Relaxed structures: P213 OsSi(110) on F-43m AlP(110)

2 cells of OsSi(110) on 3 of AlP(110), with [1-10] along [1-1-2]; the film is strained by −0.3% and −0.3% in the plane and +0.4% along its normal. The learned potential PET-MAD placed the film on the substrate, for up to three pairs of terminations. DFT then relaxed up to 6 Å on each side of the interface, with the rest of the substrate held and the rest of the film rigid, and the same atoms of each slab alone.

The strained slab of P213 OsSi(110) alone (56 Os and 56 Si atoms), relaxed in r2SCAN+rVV10:
112
Lattice="3.8633 5.4636 0 -7.7267 5.4636 0 0 0 35.84" pbc="T T F"
Si 2.383 3.44 6.463
Si -1.48 6.171 6.463
Si -2.221 3.433 7.038
Si -6.084 6.165 7.038
Os 0.019 4.261 7.082
Os -3.844 6.993 7.082
Os -0.526 1.623 7.849
Os -4.389 4.355 7.849
Os 0.367 7.05 7.897
Os -3.496 9.782 7.897
Si 1.918 5.235 8.373
Si -1.945 7.967 8.373
Os 1.892 2.829 8.764
Os -1.971 5.56 8.764
Si -0.358 3.51 9.278
Si -4.221 6.241 9.278
Si -3.32 3.363 9.723
Si -7.184 6.095 9.723
Os 1.88 6.859 10.328
Os -1.983 9.591 10.328
Si -0.356 6.139 10.377
Si -4.22 8.871 10.377
Os -1.548 4.138 11.221
Os 1.351 4.152 11.22
Os -5.411 6.869 11.221
Os -2.512 6.883 11.22
Si -0.082 2.395 12.027
Si -3.946 5.127 12.027
Os 3.777 5.492 12.031
Os -0.087 8.224 12.031
Si 1.508 6.069 12.606
Si -2.355 8.801 12.606
Si -1.39 6.072 13.137
Si -5.253 8.803 13.137
Si -2.315 3.331 13.71
Os -0.086 4.125 13.709
Si -6.178 6.063 13.71
Os -3.95 6.857 13.709
Os -0.562 1.392 14.556
Os -4.425 4.124 14.556
Os 0.4 6.856 14.553
Os -3.463 9.588 14.553
Os 1.845 2.76 15.398
Si 1.85 5.127 15.394
Os -2.018 5.492 15.398
Si -2.014 7.859 15.394
Si -0.423 3.337 15.973
Si -4.287 6.069 15.973
Si -3.322 3.34 16.505
Si -7.185 6.072 16.505
Si -0.384 6.063 17.077
Os 1.845 6.857 17.076
Si -4.247 8.795 17.077
Os -2.018 9.588 17.076
Os -1.532 4.124 17.92
Os 1.37 4.124 17.923
Os -5.395 6.856 17.92
Os -2.494 6.856 17.923
Si -0.082 2.395 18.761
Si -3.946 5.127 18.761
Os 3.777 5.492 18.765
Os -0.087 8.224 18.765
Si 1.508 6.069 19.34
Si -2.355 8.801 19.34
Si -1.39 6.072 19.872
Si -5.253 8.803 19.872
Si -2.315 3.331 20.444
Os -0.086 4.125 20.443
Si -6.178 6.063 20.444
Os -3.95 6.857 20.443
Os -0.562 1.392 21.29
Os -4.425 4.124 21.29
Os 0.4 6.856 21.287
Os -3.463 9.588 21.287
Os 1.845 2.76 22.132
Si 1.85 5.127 22.128
Os -2.018 5.492 22.132
Si -2.014 7.859 22.128
Si -0.423 3.337 22.707
Si -4.287 6.069 22.707
Si -3.322 3.34 23.239
Si -7.185 6.072 23.239
Si -0.384 6.063 23.811
Os 1.845 6.857 23.811
Si -4.247 8.795 23.811
Os -2.018 9.588 23.811
Os -1.553 4.123 24.637
Os 1.351 4.134 24.623
Os -5.417 6.855 24.637
Os -2.513 6.866 24.623
Si -0.127 2.356 25.461
Si -3.99 5.088 25.461
Os 3.788 5.468 25.489
Os -0.075 8.2 25.489
Si 1.496 6.1 26.084
Si -2.368 8.832 26.084
Si -1.477 5.981 26.554
Si -5.34 8.713 26.554
Os -0.083 4.101 27.084
Os -3.947 6.833 27.084
Si -2.389 3.259 27.366
Si -6.252 5.991 27.366
Os -0.716 1.389 27.954
Os -4.579 4.121 27.954
Os 0.237 6.761 28.001
Os -3.626 9.493 28.001
Si 1.833 5.014 28.707
Si -2.03 7.745 28.707
Os 1.781 2.605 28.769
Os -2.082 5.337 28.769
Si -0.506 3.363 29.326
Si -4.37 6.095 29.326
